Relaxed structures from a DFT study of the aqueous equilibrium [VF(H2O)5]²⁺ + F⁻ ⇌ [VF2(H2O)4]⁺ + H2O

They can include metastable forms and fragments. Learned potentials proposed many of the starting structures.

A dissolved species (2 F, 8 H, 4 O and 1 V atoms, charge +1, triplet), relaxed in B3LYP-D4 in a continuum of water:
15
pbc="F F F"
V 0.574 0.103 -0.161
F 2.038 0.351 0.914
F 1.288 0.431 -1.815
O 1.039 -1.941 -0.337
O -0.483 -0.298 1.648
O -1.307 -0.324 -0.959
O -0.03 2.113 -0.014
H 0.63 -2.423 -1.075
H 0.885 -2.486 0.454
H -1.444 -0.426 1.575
H -0.348 0.32 2.385
H -1.409 -1.08 -1.561
H -1.841 0.403 -1.321
H 0.418 2.742 -0.604
H -0.009 2.516 0.871

A dissolved species (2 F, 8 H, 4 O and 1 V atoms, charge +1, triplet), relaxed in B3LYP-D4 in a continuum of water:
15
pbc="F F F"
V 0.175 -0.432 0.347
F 1.067 -1.967 -0.119
F -0.128 -0.746 2.125
O 0.475 0.192 -1.671
O -0.822 1.394 0.384
O -1.691 -1.266 -0.153
O 1.979 0.544 0.815
H 0.851 -0.471 -2.274
H -0.281 0.585 -2.138
H -1.763 1.42 0.625
H -0.401 2.17 0.789
H -1.761 -1.658 -1.039
H -2.044 -1.933 0.46
H 2.04 0.978 1.682
H 2.306 1.191 0.167

A dissolved species (2 F, 8 H, 4 O and 1 V atoms, charge +1, triplet), relaxed in B3LYP-D4 in a continuum of water:
15
pbc="F F F"
V 0.039 -0.045 0.087
F 1.394 1.127 0.57
F -1.418 -0.961 -0.609
O -0.835 1.648 -0.827
O 0.856 -1.658 1.021
O -0.999 0.345 1.867
O 1.15 -0.578 -1.607
H -0.22 2.362 -1.069
H -1.378 1.48 -1.616
H 1.212 -2.398 0.5
H 0.433 -2.031 1.814
H -0.776 1.166 2.339
H -1.969 0.314 1.825
H 0.655 -0.8 -2.414
H 1.857 0.03 -1.881

A dissolved species with 12 outer waters (2 F, 32 H, 16 O and 1 V atoms, charge +1, triplet), relaxed in B3LYP-D4 in a continuum of water:
51
pbc="F F F"
V 0.656 -0.977 0.84
F 1.895 -2.217 0.136
F 0.878 -1.5 2.639
O 0.324 -0.241 -1.048
O -0.738 0.401 1.434
O -0.835 -2.388 0.59
O 2.214 0.38 1.07
H 1.002 -0.322 -1.776
H -0.595 -0.307 -1.442
H -1.667 0.327 1.091
H -0.535 1.371 1.509
H -1.112 -2.618 -0.338
H -1.66 -2.333 1.136
H 2.146 1.052 1.801
H 2.538 0.865 0.267
O -3.017 -2.131 2.178
H -2.496 -1.955 3.007
H -3.57 -2.906 2.355
O -0.184 3.04 1.469
H 0.013 3.06 0.497
H -0.91 3.664 1.622
O 2.285 -0.32 -2.848
H 2.112 -0.276 -3.801
H 2.773 -1.17 -2.68
O 1.916 2.22 3.003
H 1.183 2.694 2.544
H 2.643 2.858 3.057
O -2.151 -0.209 -1.994
H -2.09 0.679 -2.424
H -2.645 -0.082 -1.153
O -1.306 -1.645 4.209
H -0.481 -1.559 3.676
H -1.42 -0.784 4.639
O 3.062 1.698 -1.168
H 3.998 1.943 -1.217
H 2.919 1.024 -1.874
O -3.252 0.021 0.547
H -3.931 0.665 0.802
H -3.383 -0.766 1.129
O 3.407 -2.612 -2.007
H 2.914 -2.526 -1.156
H 4.344 -2.546 -1.769
O 0.379 2.579 -1.132
H 1.341 2.675 -1.283
H 0.295 1.609 -0.992
O -1.612 2.255 -3.084
H -2.286 2.948 -3.008
H -0.895 2.524 -2.465
O -1.665 -2.934 -1.913
H -0.944 -3.22 -2.495
H -1.861 -2.01 -2.18
